Relaxed structures from a DFT study of cyclo[CCHCHCCHCH] adsorbed on W(110)

They can include metastable forms and reference structures, such as a clean host or a free molecule. Learned potentials proposed many of the starting structures, and made any amorphous part.

A slab (C6H4W64), relaxed in rev-vdW-DF2 with the first 32 atoms held:
74
Lattice="10.9878 0 0 -3.6626 10.3594 0 0 0 22.5" pbc="T T F"
W 0 0 6
W 2.747 0 6
W 5.494 0 6
W 8.241 0 6
W -0.916 2.59 6
W 1.831 2.59 6
W 4.578 2.59 6
W 7.325 2.59 6
W -1.831 5.18 6
W 0.916 5.18 6
W 3.663 5.18 6
W 6.41 5.18 6
W -2.747 7.769 6
W 0 7.769 6
W 2.747 7.769 6
W 5.494 7.769 6
W 0.916 1.295 8.243
W 3.663 1.295 8.243
W 6.41 1.295 8.243
W 9.156 1.295 8.243
W 0 3.885 8.243
W 2.747 3.885 8.243
W 5.494 3.885 8.243
W 8.241 3.885 8.243
W -0.916 6.475 8.243
W 1.831 6.475 8.243
W 4.578 6.475 8.243
W 7.325 6.475 8.243
W -1.831 9.064 8.243
W 0.916 9.064 8.243
W 3.663 9.064 8.243
W 6.41 9.064 8.243
W 2.754 0.002 10.494
W 8.236 0.004 10.481
W 1.8 2.576 10.463
W 4.554 2.588 10.48
W 7.31 2.604 10.497
W 10.059 2.597 10.492
W 0.922 5.172 10.502
W 3.663 5.156 10.496
W 6.409 5.204 10.496
W 9.151 5.187 10.502
W -2.716 7.783 10.463
W 0.014 7.762 10.492
W 2.762 7.755 10.497
W 5.518 7.771 10.48
W 1.837 10.355 10.481
W 7.318 10.357 10.494
W 0.904 1.299 12.647
W 3.658 1.276 12.631
W 6.4 1.273 12.644
W -1.819 9.06 12.647
W 3.673 9.086 12.644
W 6.415 9.083 12.631
W 9.142 1.301 12.66
W 2.7 3.837 12.722
W -0.012 3.883 12.671
W 5.518 3.867 12.727
W 8.252 3.85 12.682
W -0.902 6.476 12.671
W 1.821 6.51 12.682
W 4.556 6.492 12.728
W 7.373 6.523 12.723
W 0.931 9.059 12.66
C 3.912 4.427 14.374
C 6.161 5.936 14.375
C 6.327 4.514 14.792
C 3.746 5.849 14.793
C 5.118 3.764 14.916
C 4.956 6.599 14.917
H 7.268 4.191 15.262
H 2.805 6.172 15.262
H 5.066 2.776 15.378
H 5.006 7.588 15.378

A slab (C6H4W64), relaxed in rev-vdW-DF2 with the first 32 atoms held:
74
Lattice="10.9878 0 0 -3.6626 10.3594 0 0 0 22.5" pbc="T T F"
W 0 0 6
W 2.747 0 6
W 5.494 0 6
W 8.241 0 6
W -0.916 2.59 6
W 1.831 2.59 6
W 4.578 2.59 6
W 7.325 2.59 6
W -1.831 5.18 6
W 0.916 5.18 6
W 3.663 5.18 6
W 6.41 5.18 6
W -2.747 7.769 6
W 0 7.769 6
W 2.747 7.769 6
W 5.494 7.769 6
W 0.916 1.295 8.243
W 3.663 1.295 8.243
W 6.41 1.295 8.243
W 9.156 1.295 8.243
W 0 3.885 8.243
W 2.747 3.885 8.243
W 5.494 3.885 8.243
W 8.241 3.885 8.243
W -0.916 6.475 8.243
W 1.831 6.475 8.243
W 4.578 6.475 8.243
W 7.325 6.475 8.243
W -1.831 9.064 8.243
W 0.916 9.064 8.243
W 3.663 9.064 8.243
W 6.41 9.064 8.243
W 8.227 7.75 10.449
W 5.472 0.013 10.516
W 8.232 0.003 10.48
W -0.894 2.578 10.502
W 1.851 2.574 10.516
W 4.589 2.605 10.473
W 7.339 2.587 10.486
W -1.826 5.166 10.493
W 0.921 5.173 10.48
W 3.656 5.192 10.486
W 6.412 5.183 10.494
W -0.013 7.749 10.462
W 2.728 7.786 10.503
W 5.479 7.77 10.493
W -0.926 10.345 10.517
W 7.31 10.34 10.462
W 6.476 1.329 12.644
W 5.524 3.927 12.616
W 2.757 3.959 12.644
W -0.896 6.455 12.625
W 7.34 6.495 12.636
W 6.384 9.077 12.625
W 9.159 1.3 12.663
W 0.009 3.905 12.671
W 8.252 3.893 12.663
W 1.835 6.479 12.663
W 4.582 6.489 12.663
W -1.845 9.045 12.665
W 3.678 9.08 12.671
W 0.91 1.289 12.778
W 3.753 1.423 12.787
W 0.912 9.058 12.778
C 2.085 1.384 14.439
C 0.609 10.197 14.439
C -0.657 9.421 14.605
C -1.887 10.291 14.605
C 4.459 1.169 14.956
C 3.278 2.004 14.956
H 5.42 1.524 15.347
H 3.291 3.029 15.347
H -0.66 8.627 15.362
H -2.634 10.022 15.362

A slab (C6H4W64), relaxed in rev-vdW-DF2 with the first 32 atoms held:
74
Lattice="10.9878 0 0 -3.6626 10.3594 0 0 0 22.5" pbc="T T F"
W 0 0 6
W 2.747 0 6
W 5.494 0 6
W 8.241 0 6
W -0.916 2.59 6
W 1.831 2.59 6
W 4.578 2.59 6
W 7.325 2.59 6
W -1.831 5.18 6
W 0.916 5.18 6
W 3.663 5.18 6
W 6.41 5.18 6
W -2.747 7.769 6
W 0 7.769 6
W 2.747 7.769 6
W 5.494 7.769 6
W 0.916 1.295 8.243
W 3.663 1.295 8.243
W 6.41 1.295 8.243
W 9.156 1.295 8.243
W 0 3.885 8.243
W 2.747 3.885 8.243
W 5.494 3.885 8.243
W 8.241 3.885 8.243
W -0.916 6.475 8.243
W 1.831 6.475 8.243
W 4.578 6.475 8.243
W 7.325 6.475 8.243
W -1.831 9.064 8.243
W 0.916 9.064 8.243
W 3.663 9.064 8.243
W 6.41 9.064 8.243
W 2.731 0.004 10.491
W 5.488 0.003 10.478
W -0.898 2.584 10.525
W 1.831 2.626 10.465
W 4.583 2.587 10.48
W 7.338 2.586 10.492
W -1.821 5.176 10.502
W 0.91 5.2 10.473
W 3.667 5.188 10.494
W 6.416 5.177 10.49
W -0.009 7.779 10.485
W 2.739 7.772 10.494
W 5.489 7.758 10.481
W 8.236 7.773 10.501
W 4.568 10.339 10.469
W 7.307 10.352 10.501
W 3.712 1.294 12.637
W 2.763 3.922 12.618
W 3.639 9.056 12.623
W 6.4 1.286 12.657
W 9.043 1.274 12.738
W 1.022 1.365 12.701
W 5.494 3.881 12.654
W 8.198 3.902 12.675
W -0.931 6.483 12.666
W 1.803 6.465 12.653
W 4.584 6.496 12.652
W 7.315 6.468 12.656
W -1.853 9.018 12.708
W 0.889 9.061 12.654
W 6.441 9.105 12.731
W -0.032 3.896 12.779
C -3.212 10.117 14.218
C -0.065 2.449 14.378
C 9.995 0.133 14.593
C 9.759 1.584 14.764
C 1.484 0.571 14.857
C 1.214 1.966 14.913
H 2.425 0.161 15.241
H 1.968 2.66 15.304
H 5.786 9.854 15.303
H 9.095 1.905 15.574

A slab (C6H4W64), relaxed in rev-vdW-DF2 with the first 32 atoms held:
74
Lattice="10.9878 0 0 -3.6626 10.3594 0 0 0 22.5" pbc="T T F"
W 0 0 6
W 2.747 0 6
W 5.494 0 6
W 8.241 0 6
W -0.916 2.59 6
W 1.831 2.59 6
W 4.578 2.59 6
W 7.325 2.59 6
W -1.831 5.18 6
W 0.916 5.18 6
W 3.663 5.18 6
W 6.41 5.18 6
W -2.747 7.769 6
W 0 7.769 6
W 2.747 7.769 6
W 5.494 7.769 6
W 0.916 1.295 8.243
W 3.663 1.295 8.243
W 6.41 1.295 8.243
W 9.156 1.295 8.243
W 0 3.885 8.243
W 2.747 3.885 8.243
W 5.494 3.885 8.243
W 8.241 3.885 8.243
W -0.916 6.475 8.243
W 1.831 6.475 8.243
W 4.578 6.475 8.243
W 7.325 6.475 8.243
W -1.831 9.064 8.243
W 0.916 9.064 8.243
W 3.663 9.064 8.243
W 6.41 9.064 8.243
W 4.611 2.624 10.45
W -0.937 10.317 10.45
W 5.477 0.012 10.517
W 8.236 0.003 10.501
W -0.915 2.585 10.488
W 1.834 2.588 10.485
W 7.335 2.607 10.478
W -1.832 5.18 10.492
W 0.92 5.18 10.488
W 3.673 5.182 10.502
W 6.411 5.199 10.488
W -0.013 7.755 10.478
W 2.742 7.772 10.501
W 5.487 7.774 10.501
W 8.223 7.761 10.487
W 7.326 10.349 10.502
W 3.583 1.351 12.561
W 8.238 3.873 12.643
W -0.906 6.481 12.643
W 0.86 1.337 12.68
W 6.45 1.284 12.723
W 9.153 1.291 12.672
W 5.503 3.834 12.735
W -0.003 3.887 12.669
W 2.688 3.923 12.68
W 4.584 6.449 12.669
W 1.834 6.479 12.672
W 7.318 6.479 12.655
W 0.939 9.03 12.724
W 3.691 9.045 12.678
W -1.781 9.072 12.736
W 6.436 9.067 12.669
C 4.984 2.081 14.236
C -0.308 10.144 14.237
C 2.682 1.077 14.504
C 3.542 2.29 14.505
C 5.606 0.822 14.768
C 1.086 9.973 14.769
H 1.632 1.145 14.886
H 3.131 3.258 14.887
H 6.37 0.904 15.551
H 1.26 9.225 15.554
